Relaxed crystal structures

Ta3Sn (Pm-3n), no spin, relaxed in r2SCAN:
{"group": "Pm-3n", "cell": {"a": 5.293}, "sites": [["Sn", "2a", 0, 0, 0], ["Ta", "6c", 0.25, 0, 0.5]]}

CoIn3 (P42/mnm), relaxed in r2SCAN:
{"group": "P4_2/mnm", "cell": {"a": 6.808, "c": 7.074}, "sites": [["Co", "4f", 0.1529, 0.1529, 0], ["In", "4c", 0, 0.5, 0], ["In", "8j", 0.3458, 0.3458, 0.2581]]}
